Relaxed surfaces of LiTiO2 (I41/amd)

Miller indices refer to the conventional cell with roughly a = 4.0 Å, c = 8.4 Å. A slab's termination, or an adsorbate's site, needn't be the most stable one. Unless it was free, the lattice is the bulk crystal's, which may come from another functional.

A (001) slab (8 Li, 16 O and 8 Ti atoms), relaxed in RPBE:
32
Lattice="5.8025 0 0 0 5.8025 0 0 0 21.2036" pbc="T T F"
Li 0.725 0.725 7.299
O 5.077 2.176 7.312
Li 3.627 3.627 7.299
O 2.176 5.077 7.312
O 2.176 2.176 7.361
O 5.077 5.077 7.361
Ti 3.627 0.725 7.533
Ti 0.725 3.627 7.533
O 3.627 0.725 9.514
Ti 2.176 2.176 9.481
Li 5.077 2.176 9.523
O 0.725 3.627 9.514
Li 2.176 5.077 9.523
Ti 5.077 5.077 9.481
O 0.725 0.725 9.555
O 3.627 3.627 9.555
O 2.176 2.176 11.648
O 5.077 5.077 11.648
Ti 0.725 0.725 11.723
Li 3.627 0.725 11.681
O 5.077 2.176 11.689
Li 0.725 3.627 11.681
Ti 3.627 3.627 11.723
O 2.176 5.077 11.689
Ti 5.077 2.176 13.671
Ti 2.176 5.077 13.671
O 0.725 0.725 13.842
O 3.627 3.627 13.842
O 3.627 0.725 13.891
Li 2.176 2.176 13.905
O 0.725 3.627 13.891
Li 5.077 5.077 13.905

A (001) slab with H added as an adsorbate (1 H, 16 Li, 32 O and 16 Ti atoms), relaxed in RPBE with the first 32 atoms held:
65
Lattice="5.8025 5.8025 0 -5.8025 5.8025 0 0 0 21.2036" pbc="T T F"
Li 0.725 0.725 6.049
Li -2.176 3.627 6.049
Li 3.627 3.627 6.049
Li 0.725 6.528 6.049
O -0.725 2.176 6.062
O 2.176 2.176 6.111
O -3.627 5.077 6.062
O -0.725 5.077 6.111
O 2.176 5.077 6.062
O 5.077 5.077 6.111
O -0.725 7.979 6.062
O 2.176 7.979 6.111
Ti 0.725 3.627 6.283
Ti -2.176 6.528 6.283
Ti 3.627 6.528 6.283
Ti 0.725 9.429 6.283
Ti 2.176 2.176 8.231
Ti -0.725 5.077 8.231
Ti 5.077 5.077 8.231
Ti 2.176 7.979 8.231
O 0.725 0.725 8.305
Li -0.725 2.176 8.273
O -2.176 3.627 8.305
O 0.725 3.627 8.264
O 3.627 3.627 8.305
Li -3.627 5.077 8.273
Li 2.176 5.077 8.273
O -2.176 6.528 8.264
O 0.725 6.528 8.305
O 3.627 6.528 8.264
Li -0.725 7.979 8.273
O 0.725 9.429 8.264
O -0.725 2.176 10.441
O 2.174 2.176 10.388
Li 0.73 3.631 10.44
O -3.627 5.077 10.442
O -0.725 5.076 10.388
O 2.176 5.077 10.431
O 5.077 5.079 10.388
Li 3.622 6.524 10.44
O -0.725 7.979 10.442
O 2.178 7.978 10.388
Ti -2.178 3.629 10.481
Ti -5.075 6.526 10.481
Ti 0.707 6.546 10.468
Li -2.151 6.553 10.507
Ti -2.157 9.411 10.468
Li 0.7 9.404 10.507
Ti -0.725 2.176 12.421
Ti -3.627 5.077 12.426
Ti 2.176 5.077 12.414
O 0.722 0.729 12.588
O -2.173 3.623 12.588
O 0.727 3.629 12.637
O 3.627 3.626 12.574
O -2.199 6.505 12.63
O 0.725 6.528 12.574
O 3.625 6.526 12.637
O 0.748 9.452 12.63
Li -0.729 5.086 12.732
Li -3.618 7.975 12.732
Ti -0.725 7.979 12.691
Li 2.167 7.982 12.732
Li -0.722 10.871 12.732
H -0.725 7.979 14.447

A (001) slab with N added as an adsorbate (16 Li, 1 N, 32 O and 16 Ti atoms), relaxed in RPBE with the first 32 atoms held:
65
Lattice="5.8025 5.8025 0 -5.8025 5.8025 0 0 0 21.2036" pbc="T T F"
Li 0.725 0.725 6.049
Li -2.176 3.627 6.049
Li 3.627 3.627 6.049
Li 0.725 6.528 6.049
O -0.725 2.176 6.062
O 2.176 2.176 6.111
O -3.627 5.077 6.062
O -0.725 5.077 6.111
O 2.176 5.077 6.062
O 5.077 5.077 6.111
O -0.725 7.979 6.062
O 2.176 7.979 6.111
Ti 0.725 3.627 6.283
Ti -2.176 6.528 6.283
Ti 3.627 6.528 6.283
Ti 0.725 9.429 6.283
Ti 2.176 2.176 8.231
Ti -0.725 5.077 8.231
Ti 5.077 5.077 8.231
Ti 2.176 7.979 8.231
O 0.725 0.725 8.305
Li -0.725 2.176 8.273
O -2.176 3.627 8.305
O 0.725 3.627 8.264
O 3.627 3.627 8.305
Li -3.627 5.077 8.273
Li 2.176 5.077 8.273
O -2.176 6.528 8.264
O 0.725 6.528 8.305
O 3.627 6.528 8.264
Li -0.725 7.979 8.273
O 0.725 9.429 8.264
O -0.724 2.177 10.378
O 2.169 2.177 10.376
Li 0.729 3.631 10.426
O -0.725 5.071 10.376
O 2.164 5.066 10.445
O 5.073 5.08 10.394
Li -2.218 6.487 10.433
Li 3.61 6.512 10.424
O 2.178 7.975 10.395
Li 0.77 9.475 10.411
Ti 0.703 0.756 10.482
Ti -2.145 3.604 10.483
Ti 3.617 3.618 10.492
Ti 0.717 6.519 10.492
O -0.713 7.991 10.469
O -3.623 5.081 10.572
Ti -0.732 2.172 12.388
Ti 2.161 5.064 12.43
Ti -0.634 8.072 12.446
O 0.688 0.688 12.538
O -2.214 3.589 12.541
O 3.626 3.629 12.608
O 0.725 6.528 12.609
O 3.613 6.516 12.622
O -2.119 6.588 12.559
O 0.704 3.607 12.688
Ti -3.622 5.081 12.676
Li 5.042 5.104 12.674
Li 2.2 7.943 12.674
O 0.704 9.409 12.784
Li -0.775 5.058 13.009
Li -3.648 7.929 13.01
N -2.616 6.087 13.908

A (001) slab (16 Li, 32 O and 16 Ti atoms), relaxed in RPBE with the first 32 atoms held:
64
Lattice="5.8025 5.8025 0 -5.8025 5.8025 0 0 0 21.2036" pbc="T T F"
Li 0.725 0.725 6.049
Li -2.176 3.627 6.049
Li 3.627 3.627 6.049
Li 0.725 6.528 6.049
O -0.725 2.176 6.062
O 2.176 2.176 6.111
O -3.627 5.077 6.062
O -0.725 5.077 6.111
O 2.176 5.077 6.062
O 5.077 5.077 6.111
O -0.725 7.979 6.062
O 2.176 7.979 6.111
Ti 0.725 3.627 6.283
Ti -2.176 6.528 6.283
Ti 3.627 6.528 6.283
Ti 0.725 9.429 6.283
Ti 2.176 2.176 8.231
Ti -0.725 5.077 8.231
Ti 5.077 5.077 8.231
Ti 2.176 7.979 8.231
O 0.725 0.725 8.305
Li -0.725 2.176 8.273
O -2.176 3.627 8.305
O 0.725 3.627 8.264
O 3.627 3.627 8.305
Li -3.627 5.077 8.273
Li 2.176 5.077 8.273
O -2.176 6.528 8.264
O 0.725 6.528 8.305
O 3.627 6.528 8.264
Li -0.725 7.979 8.273
O 0.725 9.429 8.264
O -0.725 2.177 10.437
O 2.176 2.176 10.4
Li 0.725 3.627 10.426
O -3.626 5.078 10.438
O -0.725 5.078 10.4
O 2.176 5.077 10.437
O 5.078 5.078 10.4
Li -2.175 6.528 10.428
Li 3.627 6.528 10.428
O -0.725 7.979 10.438
O 2.176 7.979 10.4
Li 0.726 9.43 10.429
Ti 0.725 0.726 10.476
Ti -2.175 3.627 10.476
Ti 3.627 3.627 10.476
Ti 0.725 6.528 10.476
Ti -0.723 2.178 12.422
Ti -3.619 5.084 12.422
Ti 2.177 5.078 12.422
Ti -0.718 7.985 12.422
O 0.726 0.725 12.596
Li 2.177 2.177 12.646
O -2.176 3.627 12.597
O 0.724 3.626 12.639
O 3.626 3.626 12.596
Li -0.725 5.078 12.646
Li 5.078 5.079 12.644
O -2.18 6.524 12.641
O 0.725 6.527 12.596
O 3.626 6.527 12.639
Li 2.177 7.979 12.644
O 0.721 9.424 12.64
